Relaxed surfaces of CaNi2Al (Pmma)

Miller indices refer to the conventional cell with roughly a = 5.0 Å, b = 4.0 Å, c = 6.9 Å. A slab's termination, or an adsorbate's site, needn't be the most stable one. Unless it was free, the lattice is the bulk crystal's, which may come from another functional.

A (001) slab (4 Al, 4 Ca and 8 Ni atoms), relaxed in r2SCAN:
16
Lattice="3.9656 0 0 0 5.042 0 0 0 25.9502" pbc="T T F"
Ca 1.983 1.261 7.52
Al 0 3.782 7.601
Ni 1.983 3.782 8.937
Ni 0 0.04 9.587
Ni 0 2.481 9.587
Ni 1.983 1.261 10.33
Ca 1.983 3.782 11.647
Al 0 1.261 11.748
Al 0 3.782 14.202
Ca 1.983 1.261 14.303
Ni 1.983 3.782 15.62
Ni 0 2.561 16.363
Ni 0 5.002 16.363
Ni 1.983 1.261 17.013
Al 0 1.261 18.35
Ca 1.983 3.782 18.43
